Relaxed structures: P41212 SiO2(101) on I41/amd Mg2NF(100)

2 cells of SiO2(101) on 2 of Mg2NF(100), with [10-1] along [010]; the film is strained by +0.8% and −1.7% in the plane and −0.5% along its normal. The learned potential PET-MAD placed the film on the substrate, for up to three pairs of terminations. DFT then relaxed up to 6 Å on each side of the interface, with the rest of the substrate held and the rest of the film rigid, and the same atoms of each slab alone.

The interface (36 F, 72 Mg, 36 N, 80 O and 40 Si atoms), relaxed in r2SCAN+rVV10:
264
Lattice="8.3123 0 0 0 9.9865 0 0 0 51.2" pbc="T T F"
Mg 4.152 2.887 6.739
Mg 8.309 2.887 6.739
Mg 2.074 4.595 6.741
Mg 6.23 4.595 6.741
F 2.077 7.616 6.679
F 6.233 7.616 6.679
F 4.151 9.858 6.678
F 8.307 9.858 6.678
N 2.075 2.478 6.829
N 6.231 2.478 6.829
N 4.152 5.004 6.827
N 8.308 5.004 6.827
Mg 2.077 0.443 6.856
Mg 6.233 0.443 6.856
Mg 4.149 7.041 6.855
Mg 8.305 7.041 6.855
N 2.075 0.006 8.886
N 6.231 0.006 8.886
Mg 2.076 2.165 8.914
Mg 6.232 2.165 8.914
F 4.154 2.517 8.935
F 8.31 2.517 8.935
F 2.076 4.97 8.934
F 6.232 4.97 8.934
Mg 4.154 5.32 8.913
Mg 8.31 5.32 8.913
N 4.154 7.48 8.886
N 8.31 7.48 8.886
Mg 2.076 7.857 8.857
Mg 6.232 7.857 8.857
Mg 4.154 9.614 8.86
Mg 8.31 9.614 8.86
Mg 2.077 0.367 10.978
Mg 6.233 0.367 10.978
N 2.077 2.494 10.998
N 6.234 2.494 10.998
Mg 4.155 2.865 10.991
Mg 8.311 2.865 10.991
Mg 2.077 4.623 10.991
Mg 6.233 4.623 10.991
N 4.155 4.994 10.998
N 8.311 4.994 10.998
Mg 4.155 7.12 10.978
Mg 8.311 7.12 10.978
F 2.077 7.51 10.969
F 6.233 7.51 10.969
F 0 9.967 10.968
F 4.156 9.967 10.968
N 2.078 0 13.065
N 6.234 0 13.065
Mg 2.078 2.128 13.065
Mg 6.234 2.128 13.065
F 0 2.497 13.065
F 4.156 2.497 13.065
F 2.078 4.993 13.065
F 6.234 4.993 13.065
Mg 0 5.362 13.065
Mg 4.156 5.362 13.065
N 0 7.49 13.065
N 4.156 7.49 13.065
Mg 2.078 7.859 13.065
Mg 6.234 7.859 13.065
Mg 0 9.618 13.065
Mg 4.156 9.618 13.065
F 0 0 15.143
F 4.156 0 15.143
Mg 2.078 0.369 15.143
Mg 6.234 0.369 15.143
N 2.078 2.497 15.143
N 6.234 2.497 15.143
Mg 0 2.865 15.143
Mg 4.156 2.865 15.143
Mg 2.078 4.625 15.143
Mg 6.234 4.625 15.143
N 0 4.993 15.143
N 4.156 4.993 15.143
Mg 0 7.121 15.143
Mg 4.156 7.121 15.143
F 2.078 7.49 15.143
F 6.234 7.49 15.143
N 2.078 0 17.221
N 6.234 0 17.221
Mg 2.078 2.128 17.221
Mg 6.234 2.128 17.221
F 0 2.497 17.221
F 4.156 2.497 17.221
F 2.078 4.993 17.221
F 6.234 4.993 17.221
Mg 0 5.362 17.221
Mg 4.156 5.362 17.221
N 0 7.49 17.221
N 4.156 7.49 17.221
Mg 2.078 7.859 17.221
Mg 6.234 7.859 17.221
Mg 0 9.618 17.221
Mg 4.156 9.618 17.221
Mg 4.153 2.914 19.177
F 0.015 0.053 19.333
Mg 2.128 0.28 19.337
Mg 6.185 0.338 19.344
N 2.126 2.48 19.322
N 6.198 2.503 19.333
Mg 0.012 2.856 19.328
Mg 2.071 4.66 19.297
N 4.148 4.987 19.255
N 8.294 4.988 19.297
Mg 4.17 7.16 19.323
Mg 8.308 7.166 19.316
F 6.243 7.525 19.294
F 2.08 7.611 19.309
F 4.154 9.838 19.293
Mg 6.222 4.655 19.353
F 2.079 5.476 21.171
Mg 4.052 5.303 21.313
N 6.212 0.049 21.425
Mg 2.133 2.052 21.361
Mg 6.239 2.166 21.385
F 0.159 2.551 21.425
F 6.053 4.98 21.433
Mg 0.07 5.382 21.359
N 4.208 7.383 21.423
N 8.292 7.551 21.397
Mg 6.233 7.827 21.429
Mg 2.106 7.744 21.454
Mg 8.302 9.675 21.456
N 2.123 9.985 21.494
Mg 4.175 9.506 21.658
F 3.338 3.387 22.163
F 8.302 0.819 23.339
N 6.068 2.678 23.332
N 0.039 4.997 23.307
Mg 8.233 7.04 23.436
Mg 8.114 2.859 23.465
F 6.206 6.796 23.523
F 2.385 7.792 23.471
Mg 6.153 0.581 23.566
Mg 4.253 7.232 23.642
F 4.847 9.102 23.643
Mg 6.343 4.749 23.66
Mg 1.836 9.851 23.741
Mg 4.176 2.859 24.044
Mg 1.717 4.817 24.369
N 3.14 1.168 24.529
N 3.726 5.271 24.586
O 0.355 8.552 24.563
O 0.868 3.093 25.076
O 6.742 4.006 26.015
O 4.814 7.312 25.983
Si 8.193 8.96 26.022
O 6.581 9.19 25.951
Si 3.572 1.175 26.12
Si 3.891 5.939 26.146
O 4.731 2.403 26.209
Si 0.036 3.781 26.244
O 0.466 0.444 26.339
O 0.62 5.312 26.291
Si 5.312 8.639 26.807
O 4.205 9.789 26.795
Si 5.481 3.593 26.984
O 2.64 6.565 27.043
O 0.303 7.837 27.128
O 4.588 4.913 27.202
O 2.554 1.625 27.342
Si 1.072 6.436 27.385
Si 0.977 1.435 27.511
O 0.262 2.895 27.566
O 5.857 8.278 28.3
O 6.024 3.162 28.429
O 0.64 5.854 28.831
O 0.51 0.719 28.872
O 3.9 3.148 29.884
Si 5.471 3.469 29.911
O 3.898 8.123 29.884
Si 5.466 8.468 29.869
O 5.698 0.017 30.336
O 5.698 5.01 30.336
Si 0.989 0.42 30.362
Si 0.989 5.414 30.362
O 1.459 3.874 30.452
O 1.459 8.867 30.452
O 2.211 1.375 30.806
O 2.211 6.369 30.806
O 6.268 2.513 30.922
Si 2.679 2.916 30.894
O 6.268 7.506 30.922
Si 2.679 7.909 30.894
O 8.067 0.643 31.37
Si 6.491 0.978 31.362
O 8.067 5.636 31.37
Si 6.491 5.971 31.362
O 3.188 3.259 32.388
O 3.188 8.252 32.388
O 5.942 0.763 32.862
O 5.942 5.756 32.862
O 1.057 3.132 33.873
Si 2.631 3.474 33.887
O 1.057 8.125 33.873
Si 2.631 8.468 33.887
O 2.847 0.017 34.33
O 2.847 5.01 34.33
Si 6.45 0.42 34.356
O 6.92 3.874 34.446
Si 6.45 5.414 34.356
O 6.92 8.867 34.446
O 7.672 1.375 34.8
O 7.672 6.369 34.8
O 3.417 2.513 34.916
Si 8.139 2.916 34.888
O 3.417 7.506 34.916
Si 8.139 7.909 34.888
O 5.215 0.643 35.365
Si 3.64 0.978 35.356
O 5.215 5.636 35.365
Si 3.64 5.971 35.356
O 0.336 3.259 36.383
O 0.336 8.252 36.383
O 3.091 0.763 36.856
O 3.09 5.756 36.856
O 6.518 3.132 37.867
Si 8.092 3.474 37.881
O 6.518 8.125 37.867
Si 8.092 8.468 37.881
O 8.308 0.017 38.324
O 8.308 5.01 38.324
Si 3.599 0.42 38.351
O 4.068 3.874 38.44
Si 3.599 5.414 38.351
O 4.068 8.867 38.44
O 4.821 1.375 38.794
O 4.821 6.369 38.794
O 0.565 2.513 38.91
Si 5.288 2.916 38.883
O 0.565 7.506 38.91
Si 5.288 7.909 38.883
O 2.366 0.641 39.381
Si 0.784 0.975 39.353
O 2.366 5.634 39.381
Si 0.784 5.968 39.353
O 5.786 3.287 40.352
O 5.786 8.281 40.352
O 0.275 0.776 40.883
O 0.275 5.769 40.883
Si 5.51 3.744 41.867
Si 5.51 8.738 41.867
O 5.81 0.304 42.018
O 5.81 5.298 42.018
O 3.853 3.505 42.082
O 3.853 8.498 42.082
Si 0.683 0.621 42.43
Si 0.683 5.614 42.43
Si 2.447 3.064 42.527
Si 2.447 8.057 42.527
O 2.039 1.56 42.665
O 1.284 4.095 42.671
O 2.039 6.554 42.665
O 1.284 9.088 42.671
O 6.295 2.779 42.842
O 6.295 7.772 42.842
Si 6.205 1.21 43.382
Si 6.205 6.203 43.382
O 7.866 0.895 43.486
O 7.866 5.889 43.486
O 5.253 0.947 44.556
O 5.253 5.94 44.556

The strained slab of P41212 SiO2(101) alone (80 O and 40 Si atoms), relaxed in r2SCAN+rVV10:
120
Lattice="8.3123 0 0 0 9.9865 0 0 0 33.6" pbc="T T F"
O 1.153 3.483 7.065
O 1.163 8.504 7.069
O 6.752 3.42 7.955
O 6.753 8.411 7.951
Si 0.093 3.765 8.128
Si 0.092 8.767 8.129
O 8.221 0.357 8.635
O 8.238 5.346 8.624
O 4.915 1.688 8.69
O 4.259 4.155 8.744
O 4.923 6.68 8.692
O 4.261 9.148 8.741
Si 3.767 0.64 8.815
Si 3.775 5.636 8.821
Si 5.577 3.168 8.967
Si 5.58 8.164 8.965
O 2.38 1.054 9.338
O 2.387 6.052 9.34
O 0.402 2.869 9.533
O 0.404 7.858 9.525
Si 0.735 1.314 9.587
Si 0.74 6.304 9.585
O 5.964 3.265 10.535
O 5.965 8.261 10.534
O 0.487 0.794 11.095
O 0.489 5.787 11.093
O 3.901 3.115 12.059
Si 5.479 3.455 12.068
O 3.901 8.108 12.059
Si 5.479 8.449 12.067
O 5.691 0.001 12.524
O 5.691 4.994 12.524
Si 0.982 0.404 12.551
O 1.452 3.858 12.641
Si 0.982 5.397 12.551
O 1.452 8.851 12.641
O 2.204 1.359 12.995
O 2.204 6.352 12.995
O 6.261 2.496 13.111
Si 2.672 2.9 13.083
O 6.261 7.49 13.111
Si 2.672 7.893 13.083
O 8.06 0.627 13.559
Si 6.484 0.962 13.55
O 8.06 5.62 13.559
Si 6.484 5.955 13.55
O 3.181 3.243 14.577
O 3.181 8.236 14.577
O 5.935 0.747 15.051
O 5.935 5.74 15.051
O 1.05 3.116 16.062
Si 2.624 3.458 16.076
O 1.05 8.109 16.062
Si 2.624 8.451 16.076
O 2.84 0.001 16.519
Si 6.443 0.404 16.545
O 2.84 4.994 16.519
Si 6.443 5.397 16.545
O 6.912 3.858 16.635
O 6.912 8.851 16.635
O 7.665 1.359 16.989
O 7.665 6.352 16.989
O 3.41 2.496 17.105
Si 8.132 2.9 17.077
O 3.41 7.49 17.105
Si 8.132 7.893 17.077
Si 3.633 0.962 17.545
Si 3.633 5.955 17.545
O 5.208 0.627 17.554
O 5.208 5.62 17.554
O 0.329 3.243 18.572
O 0.329 8.236 18.572
O 3.083 0.747 19.045
O 3.083 5.74 19.045
O 6.511 3.116 20.056
Si 8.085 3.458 20.07
O 6.511 8.109 20.056
Si 8.085 8.451 20.07
O 8.301 0.001 20.513
Si 3.591 0.404 20.54
O 8.301 4.994 20.513
Si 3.591 5.397 20.54
O 4.061 3.858 20.629
O 4.061 8.851 20.629
O 4.814 1.359 20.983
O 4.814 6.352 20.983
O 0.558 2.496 21.099
Si 5.281 2.9 21.072
O 0.558 7.49 21.099
Si 5.281 7.893 21.072
Si 0.777 0.959 21.542
Si 0.777 5.952 21.542
O 2.359 0.625 21.57
O 2.359 5.618 21.57
O 5.779 3.271 22.541
O 5.779 8.264 22.541
O 0.268 0.76 23.072
O 0.268 5.753 23.072
Si 5.503 3.728 24.056
Si 5.503 8.722 24.056
O 5.803 0.288 24.207
O 5.803 5.281 24.207
O 3.846 3.489 24.271
O 3.846 8.482 24.271
Si 0.676 0.604 24.619
Si 0.676 5.597 24.619
Si 2.44 3.048 24.716
Si 2.44 8.041 24.716
O 2.032 1.544 24.854
O 1.277 4.079 24.86
O 2.032 6.538 24.854
O 1.277 9.072 24.86
O 6.287 2.762 25.031
O 6.287 7.756 25.031
Si 6.198 1.193 25.571
Si 6.198 6.187 25.571
O 7.859 0.879 25.675
O 7.859 5.872 25.675
O 5.246 0.931 26.745
O 5.246 5.924 26.745
